Relaxed surfaces of SiNiAl (P3m1)

Miller indices refer to the conventional cell with roughly a = 3.9 Å, c = 9.5 Å. A slab's termination, or an adsorbate's site, needn't be the most stable one. Unless it was free, the lattice is the bulk crystal's, which may come from another functional.

A (0001) slab (6 Al, 6 Ni and 6 Si atoms), relaxed in r2SCAN with the first 8 atoms held:
18
Lattice="3.8824 0 0 -1.9412 3.3623 0 0 0 31.3149" pbc="T T F"
Al 0 2.242 11.672
Al 0 0 13.303
Ni 0 2.242 14.199
Si 1.941 1.121 14.834
Si 0 2.242 16.481
Ni 1.941 1.121 17.151
Al 0 0 17.994
Si 1.941 1.121 19.596
Si 0 2.242 7.099
Ni 1.941 1.121 7.675
Al 0 0 8.482
Si 1.941 1.121 10.081
Ni 0 0 10.851
Ni 0 0 20.328
Al 0 2.242 21.179
Al 0 0 22.813
Ni 0 2.242 23.674
Si 1.941 1.121 24.153

A (0001) slab (6 Al, 6 Ni and 6 Si atoms), relaxed in r2SCAN with the first 8 atoms held:
18
Lattice="3.8824 0 0 -1.9412 3.3623 0 0 0 31.3599" pbc="T T F"
Si 1.941 1.121 11.719
Si 0 2.242 13.366
Ni 1.941 1.121 14.037
Al 0 0 14.879
Si 1.941 1.121 16.481
Ni 0 0 17.218
Al 0 2.242 18.048
Al 0 0 19.68
Si 1.941 1.121 7.209
Ni 0 0 7.713
Al 0 2.242 8.56
Al 0 0 10.171
Ni 0 2.242 11.085
Ni 0 2.242 20.559
Si 1.941 1.121 21.177
Si 0 2.242 22.887
Ni 1.941 1.121 23.465
Al 0 0 24.27

A (01-11) slab (12 Al, 12 Ni and 12 Si atoms), relaxed in r2SCAN with the first 18 atoms held:
36
Lattice="3.8824 0 0 -1.9412 10.0692 0 0 0 25.0957" pbc="T T F"
Si 0 2.277 10.159
Si 1.941 5.587 10.176
Al 0 8.976 10.164
Ni 0 0.126 10.921
Ni 1.941 3.283 10.992
Ni 0 6.656 10.986
Si 1.941 1.098 11.766
Al 0 4.451 11.767
Al 1.941 7.813 11.765
Al 0 0.03 13.333
Si 1.941 3.4 13.329
Si 0 6.71 13.345
Ni 1.941 1.248 14.091
Ni 0 4.406 14.161
Ni 1.941 7.779 14.155
Si 0 2.221 14.935
Al 1.941 5.574 14.936
Al 0 8.936 14.934
Al 1.941 7.867 7.078
Si 1.941 1.116 7.157
Si 0 4.465 7.223
Ni -0.001 2.204 7.827
Ni 1.941 5.532 7.827
Ni -0.001 9.055 7.78
Si -0.001 0.019 8.586
Al 1.941 3.33 8.587
Al 0 6.711 8.574
Al 1.941 1.147 16.549
Si 0.001 4.496 16.519
Si 1.941 7.818 16.542
Ni 0 2.348 17.238
Ni 1.942 5.543 17.292
Ni 0 8.911 17.289
Si 1.941 3.393 17.918
Al 0 6.696 18.003
Al 1.941 10.052 18.005

A (01-12) slab (12 Al, 12 Ni and 12 Si atoms), relaxed in r2SCAN with the first 14 atoms held:
36
Lattice="3.8824 0 0 0 11.632 0 0 0 24.9637" pbc="T T F"
Si 0 3.267 10.62
Al 1.941 9.031 10.656
Ni 1.941 4.462 11.147
Al 1.941 0.026 11.542
Al 0 5.797 11.574
Ni 0 1.405 11.939
Si 1.941 2.57 12.487
Si 0 8.4 12.477
Ni 1.941 9.649 12.965
Si 1.941 5.21 13.363
Al 0 10.975 13.4
Ni 0 6.405 13.89
Al 0 1.97 14.286
Al 1.941 7.74 14.318
Si 0 4.522 7.194
Ni 1.941 5.723 7.505
Al 0 7.043 7.98
Si 1.941 1.326 8.068
Ni 0 2.539 8.402
Al 1.941 3.84 8.826
Al 0 9.746 8.805
Ni 1.941 11.061 9.234
Si 0 0.639 9.724
Si 1.941 6.464 9.726
Ni 0 7.716 10.227
Ni 1.941 3.335 14.672
Si 0 4.478 15.192
Si 1.941 10.359 15.261
Ni 0 11.604 15.668
Al 1.941 1.268 16.147
Si 0 7.143 16.138
Ni 1.941 8.357 16.594
Al 1.941 3.873 17.013
Al 0 9.659 16.954
Ni 0 5.25 17.337
Si 1.941 6.428 17.732

A (11-20) slab (18 Al, 18 Ni and 18 Si atoms), relaxed in r2SCAN:
54
Lattice="6.7245 0 0 0 9.4912 0 0 0 23.686" pbc="T T F"
Ni 4.439 1.525 7.019
Al 0.034 2.304 6.974
Ni 6.686 4.69 7.032
Al 2.21 5.539 7.017
Al 6.705 7.16 6.968
Ni 2.273 8.036 7.015
Si 2.21 0.803 7.06
Si 4.564 3.871 7.111
Si 4.505 8.716 7.065
Si 5.585 0.807 8.891
Al 3.324 2.341 8.925
Si 1.103 3.934 8.912
Ni 3.361 4.687 8.905
Al 3.392 7.149 8.909
Si 1.143 8.693 8.907
Ni 1.087 1.513 8.98
Al 5.612 5.521 8.954
Ni 5.64 8.017 8.963
Si 2.223 0.816 10.896
Ni 4.458 1.495 10.853
Al 6.691 2.347 10.891
Si 4.484 3.933 10.871
Ni 0.004 4.68 10.893
Al 2.245 5.517 10.854
Al 0.028 7.133 10.887
Ni 2.269 8.032 10.858
Si 4.506 8.674 10.894
Si 5.585 0.816 12.79
Ni 1.096 1.495 12.833
Al 3.329 2.347 12.795
Si 1.122 3.933 12.815
Ni 3.367 4.68 12.793
Al 5.607 5.517 12.832
Al 3.391 7.133 12.799
Ni 5.632 8.032 12.828
Si 1.144 8.674 12.792
Ni 4.449 1.513 14.706
Al 2.249 5.521 14.732
Ni 2.277 8.017 14.723
Si 2.222 0.807 14.795
Al 6.686 2.341 14.761
Si 4.466 3.934 14.774
Ni 6.723 4.687 14.781
Al 0.03 7.149 14.777
Si 4.505 8.693 14.779
Si 5.572 0.803 16.626
Si 1.201 3.871 16.575
Si 1.142 8.716 16.621
Ni 1.077 1.525 16.667
Al 3.397 2.304 16.712
Ni 3.324 4.69 16.654
Al 5.573 5.539 16.669
Al 3.343 7.16 16.718
Ni 5.636 8.036 16.671
